Relaxed point defects in Cd2Sn2Sb3As (C2)

Each is one defect in a periodic cell, named by the atoms that it adds and removes. Nearby atoms may have rearranged, and its site needn't be the most stable one. Unless it was free, the lattice is the bulk crystal's, which may come from another functional.

One interstitial Ge atom (As6Cd12GeSb18Sn12), loosely relaxed in r2SCAN+rVV10:
49
Lattice="-4.2058 9.6703 -5.7448 4.2058 9.6703 5.7448 5.7251 0 -11.4733" pbc="T T T"
Sb 2.866 4.952 -12.92
Sb 2.966 11.295 -12.948
Cd 0.875 9.564 -12.308
Sb 5.607 7.971 -11.451
Sb 5.662 14.681 -11.504
Cd 3.61 12.889 -10.747
Cd 3.5 6.246 -10.461
Sb 1.339 8.04 -10.007
Sn 6.349 9.756 -9.396
Sn 6.571 3.442 -9.262
Sn 6.282 16.334 -9.302
As 4.244 11.206 -8.792
As 4.234 17.881 -8.672
As 4.508 4.824 -8.463
Sn 2.185 9.776 -7.969
Sn 2.307 16.255 -7.873
Sn 2.477 3.312 -7.695
Sb 7.017 8.253 -7.13
Sb 0.068 11.402 -7.105
Cd 5.02 12.71 -6.847
Cd 4.966 6.505 -6.478
Cd -2.108 9.773 -6.452
Sb 2.783 8.119 -5.76
Sb 3.013 1.566 -5.565
Sb 2.946 14.5 -5.646
Cd 0.72 6.313 -5.104
Cd 7.885 9.838 -4.991
Cd 0.858 12.778 -4.805
Sb -1.361 8.068 -4.381
Sb -1.181 14.659 -4.362
Sb 5.748 4.955 -4.295
Sb 5.602 11.406 -4.228
Ge 5.276 14.143 -4.205
Sn 3.552 3.397 -3.495
Sn 3.445 9.721 -3.534
Sn 3.091 16.462 -3.434
As 1.442 4.894 -2.974
As 1.418 11.206 -2.78
As 1.164 18.107 -2.78
Sn -0.62 3.439 -2.245
Sn -0.61 9.66 -2.192
Sn -0.714 16.387 -2.179
Sb 4.127 14.518 -1.618
Sb 4.231 8.082 -1.39
Cd 2.044 6.391 -0.863
Cd 1.973 12.925 -0.838
Sb 0.047 1.874 0.016
Cd 4.881 9.771 0.74
Sb 2.756 11.443 1.383

One interstitial Ge atom (As6Cd12GeSb18Sn12, charge -2), loosely relaxed in r2SCAN+rVV10:
49
Lattice="-4.2058 9.6703 -5.7448 4.2058 9.6703 5.7448 5.7251 0 -11.4733" pbc="T T T"
Sb 3.095 5.205 -12.879
Sb 3.017 11.14 -12.594
Cd 0.697 9.589 -12.408
Sb 5.544 14.61 -11.582
As 3.85 3.833 -10.54
Cd 3.566 12.884 -10.497
Cd 3.574 6.633 -10.289
Sb 1.384 8.282 -9.964
Sn 6.403 9.867 -9.367
Sn 6.198 16.251 -9.391
Sn 6.631 3.282 -8.93
As 4.146 17.799 -8.717
As 4.358 11.33 -8.515
Ge 4.445 4.777 -8.322
Sn 2.133 16.291 -7.916
Sn 2.231 9.909 -7.81
Sn 2.235 3.43 -7.622
Sb 7.177 8.315 -7.159
Sb 0.07 11.542 -7.093
Cd 5.169 13.105 -6.711
Cd 4.964 6.727 -6.596
Cd -2.043 9.782 -6.627
Sb 2.997 14.638 -5.771
Sb 2.82 1.528 -5.631
Sb 2.803 8.209 -5.627
Cd 0.64 6.525 -4.887
Cd 7.831 9.858 -4.894
Cd 0.988 12.914 -4.804
Sb 5.658 5.007 -4.408
Sb -1.512 8.22 -4.37
Sb 5.853 11.749 -4.291
Sb -1.235 14.536 -4.323
Sn 3.519 3.366 -3.607
Sn 3.645 9.947 -3.504
Sn 3.504 16.226 -3.473
As 1.433 4.833 -2.982
As 1.4 11.204 -2.834
As 1.461 17.766 -2.809
Sn -0.658 16.313 -2.26
Sn -0.59 3.342 -2.185
Sn -0.602 9.661 -2.139
Sb 4.076 8.072 -1.403
Sb 4.095 14.564 -1.285
Cd 1.885 12.884 -0.865
Cd 2.044 6.205 -0.831
Sb 0.052 7.998 0.071
Sb 0.137 1.823 0.174
Cd 4.892 9.511 0.849
Sb 2.873 11.414 1.331

One interstitial Ge atom (As6Cd12GeSb18Sn12, charge -1, atomic moments summing to 0.5 μB), loosely relaxed in r2SCAN+rVV10:
49
Lattice="-4.2058 9.6703 -5.7448 4.2058 9.6703 5.7448 5.7251 0 -11.4733" pbc="T T T"
Sb 2.861 4.964 -12.94
Sb 2.944 11.314 -12.941
Cd 0.9 9.496 -12.391
Sb 5.562 7.946 -11.459
Sb 5.668 14.672 -11.534
Cd 3.583 12.923 -10.74
Cd 3.435 6.234 -10.447
Sb 1.295 8.044 -10.01
Sn 6.333 9.744 -9.418
Sn 6.553 3.452 -9.271
Sn 6.302 16.339 -9.346
As 4.242 11.214 -8.806
As 4.237 17.866 -8.759
As 4.428 4.745 -8.483
Sn 2.174 9.789 -7.986
Sn 2.337 16.238 -7.826
Sn 2.458 3.211 -7.542
Sb 6.993 8.26 -7.129
Sb 0.096 11.435 -7.05
Cd 5.047 12.692 -6.841
Cd 4.965 6.447 -6.537
Cd -2.085 9.778 -6.481
Sb 2.842 8.153 -5.785
Sb 3.016 14.424 -5.575
Sb 3.074 1.423 -5.457
Cd 0.782 6.363 -5.112
Cd 7.87 9.891 -5.013
Cd 0.854 12.838 -4.739
Sb -1.331 8.085 -4.392
Sb -1.205 14.701 -4.371
Sb 5.72 4.977 -4.286
Sb 5.627 11.433 -4.17
Ge 5.311 14.171 -4.153
Sn 3.567 3.366 -3.484
Sn 3.434 9.757 -3.532
Sn 3.062 16.445 -3.416
As 1.459 4.888 -3
As 1.387 11.218 -2.759
As 1.148 18.124 -2.8
Sn -0.618 3.457 -2.26
Sn -0.637 9.67 -2.18
Sn -0.725 16.413 -2.176
Sb 4.201 14.533 -1.602
Sb 4.223 8.082 -1.432
Cd 2.029 6.414 -0.893
Cd 2.013 12.955 -0.858
Sb 0.067 1.887 -0.013
Cd 4.83 9.763 0.704
Sb 2.737 11.457 1.379

One interstitial Ge atom (As12Cd24GeSb36Sn24, charge +2), relaxed in r2SCAN+rVV10:
97
Lattice="-1.3432 9.6703 -11.4815 14.1366 -6.4469 0.0163 -8.4115 -6.4469 -11.4896" pbc="T T T"
Sb -6.891 1.729 -21.577
Sb 0.15 -1.492 -21.535
As 2.946 -4.763 -20.123
As -4.146 -1.56 -20.086
Sn -6.231 3.386 -19.403
Sn 0.934 0.121 -19.301
Sb -1.344 1.694 -18.652
Sb 5.7 -1.513 -18.609
Cd 3.609 -3.267 -18.054
Cd -3.484 -0.013 -18.051
Sb -5.543 1.723 -17.226
Sb 1.538 -1.584 -17.137
Cd -0.631 -3.227 -16.418
Cd -7.621 -0.009 -16.427
Cd 6.484 0.006 -16.398
Cd -0.582 3.214 -16.415
Sb 4.367 -4.772 -15.809
Sb -2.731 -1.505 -15.819
Sb 4.325 1.682 -15.838
Sb -2.702 4.932 -15.823
Sn 2.084 -6.245 -15.081
Sn -4.924 -3.075 -15.028
Sn 2.132 0.153 -14.994
Sn -4.914 3.391 -15.033
As 0.063 -4.737 -14.364
As -7.007 -1.565 -14.369
As 7.158 -1.542 -14.369
As 0.076 1.673 -14.365
Sn 5.121 -9.59 -13.658
Sn -1.957 -6.284 -13.714
Sn 5.085 -3.035 -13.714
Sn -1.974 0.158 -13.682
Sn 5.033 3.329 -13.687
Sn -1.962 6.601 -13.683
Sb 2.902 -7.921 -12.923
Sb -4.172 -4.754 -12.886
Sb 2.885 -1.518 -12.865
Sb -4.177 1.714 -12.9
Sb 9.946 1.694 -12.901
Sb 2.875 4.94 -12.902
Cd -6.311 -6.461 -12.341
Cd 7.837 -6.453 -12.341
Cd 0.739 -3.209 -12.313
Cd 7.81 -0.007 -12.318
Cd 0.737 3.229 -12.325
Sb 5.807 -4.666 -11.527
Sb -1.341 -1.507 -11.488
Sb 5.724 1.696 -11.493
Sb -1.341 4.937 -11.488
Sb 5.761 -11.198 -11.446
Sb -1.333 -7.927 -11.432
Cd 3.766 -6.312 -10.651
Cd -3.452 -3.184 -10.691
Cd -3.433 3.231 -10.673
Cd 10.722 3.221 -10.7
Cd 3.624 0.007 -10.642
Cd 3.611 6.403 -10.647
Ge 1.358 -8.169 -10.484
Sb 8.553 -7.938 -10.088
Sb 1.451 -4.737 -10.071
Sb 8.577 -1.505 -10.085
Sb 1.491 1.714 -10.097
Sn 6.371 -9.497 -9.272
Sn 6.36 -3.029 -9.292
Sn -0.711 0.165 -9.299
Sn 6.301 3.385 -9.308
Sn -0.7 6.618 -9.313
Sn -0.84 -6.158 -9.193
As 4.284 -7.999 -8.623
As -2.896 -4.679 -8.574
As 4.288 -1.551 -8.608
As -2.772 1.678 -8.636
Sn 9.305 -6.273 -7.951
Sn 9.301 0.171 -7.956
Sn 2.239 -3.067 -7.926
Sn 2.205 3.372 -7.944
Sb 7.072 -4.748 -7.191
Sb 0.02 -1.515 -7.167
Sb 7.093 1.722 -7.177
Sb 0.017 4.95 -7.165
Cd 4.939 -6.436 -6.57
Cd 12.026 -3.21 -6.591
Cd 4.947 0.022 -6.582
Cd -2.109 -3.188 -6.53
Sb 9.908 -7.968 -5.772
Sb 9.934 -1.506 -5.763
Sb 2.854 -4.744 -5.74
Sb 2.862 1.72 -5.745
Cd 7.806 -3.177 -5.013
Cd 0.778 0.006 -4.935
Sb 12.759 -4.731 -4.354
Sb 5.691 -1.507 -4.349
Sn 10.593 -6.341 -3.589
Sn 3.481 -3.057 -3.559
As 8.425 -4.906 -3.083
As 1.423 -1.546 -2.892
Cd 9.173 -3.47 -1.122

One interstitial Ge atom (As12Cd24GeSb36Sn24, charge +1, atomic moments summing to 0.5 μB), relaxed in r2SCAN+rVV10:
97
Lattice="-1.3432 9.6703 -11.4815 14.1366 -6.4469 0.0163 -8.4115 -6.4469 -11.4896" pbc="T T T"
Sb -6.92 1.744 -21.579
Sb 0.115 -1.462 -21.489
As -4.174 -1.573 -20.082
Sn -6.269 3.429 -19.415
Sn 1.006 0.032 -19.175
Sb -1.33 1.668 -18.796
Sb 5.658 -1.502 -18.616
Cd 3.634 -3.333 -18.08
Cd -3.48 0.018 -18.088
Sb -5.543 1.749 -17.259
Sb 1.593 -1.691 -17.035
Cd -0.604 3.172 -16.517
Cd -0.677 -3.23 -16.416
Cd -7.588 -0.021 -16.438
Cd 6.458 -0.002 -16.394
Sb 4.404 -4.776 -15.815
Sb -2.75 -1.478 -15.84
Sb 4.305 1.681 -15.831
Sb -2.704 4.911 -15.844
Sn 2.136 -6.263 -15.071
Sn -4.922 -3.074 -15.049
Sn 2.123 0.143 -14.963
Sn -4.928 3.397 -15.046
As 0.079 -4.764 -14.386
As -6.989 -1.569 -14.382
As 7.141 -1.547 -14.363
As 0.045 1.677 -14.415
Sn 5.092 -9.527 -13.696
Sn -1.919 -6.309 -13.658
Sn 5.072 -3.048 -13.696
Sn -2.001 0.174 -13.69
Sn 5.02 3.338 -13.686
Sn -1.986 6.595 -13.702
Sb 2.87 -7.95 -12.916
Sb -4.167 -4.769 -12.923
Sb -4.214 1.721 -12.906
Sb 9.93 1.704 -12.908
Sb 2.847 4.932 -12.902
Sb 2.887 -1.512 -12.833
Cd -6.327 -6.452 -12.36
Cd 7.751 -6.403 -12.36
Cd 0.706 3.216 -12.36
Cd 0.739 -3.216 -12.343
Cd 7.794 -0.002 -12.319
Sb 5.764 -11.151 -11.489
Sb 5.668 -4.722 -11.495
Sb -1.347 -1.502 -11.513
Sb 5.702 1.702 -11.489
Sb -1.36 4.938 -11.502
Sb -1.373 -7.976 -11.367
Cd -3.517 -3.119 -10.772
Cd -3.451 3.231 -10.675
Cd 10.711 3.294 -10.745
Cd 3.586 -6.407 -10.619
Cd 3.62 0.008 -10.6
Cd 3.557 6.384 -10.629
Ge 1.154 -8.279 -10.2
Sb 8.508 -7.885 -10.11
Sb 1.365 -4.731 -10.064
Sb 8.541 -1.52 -10.095
Sb 1.464 1.711 -10.113
Sn 6.367 -9.482 -9.285
Sn 6.332 -3.066 -9.303
Sn -0.734 0.161 -9.309
Sn 6.289 3.39 -9.305
Sn -0.733 6.639 -9.333
Sn -0.993 -6.073 -9.183
As 11.312 1.702 -8.682
As 4.286 -8.03 -8.587
As -3.03 -4.544 -8.595
As 4.284 -1.562 -8.583
As -2.788 1.678 -8.633
Sn 9.276 0.171 -7.972
Sn 2.167 3.371 -7.954
Sn 9.291 -6.276 -7.948
Sn 2.208 -3.064 -7.949
Sb 7.074 -4.739 -7.172
Sb 0.004 -1.506 -7.167
Sb 7.063 1.713 -7.178
Sb -0.015 4.964 -7.179
Cd 4.945 -6.433 -6.57
Cd 12.001 -3.207 -6.581
Cd 4.925 0.019 -6.556
Cd -2.135 -3.169 -6.517
Sb 9.878 -7.958 -5.753
Sb 2.835 -4.745 -5.761
Sb 9.922 -1.484 -5.773
Sb 2.827 1.722 -5.755
Cd 7.8 -3.149 -4.999
Cd 0.754 0.003 -4.937
Sb 12.751 -4.734 -4.354
Sb 5.673 -1.498 -4.315
Sn 10.562 -6.313 -3.585
Sn 3.462 -3.069 -3.568
As 8.408 -4.877 -3.045
As 1.406 -1.554 -2.896
Cd 9.171 -3.378 -1.117
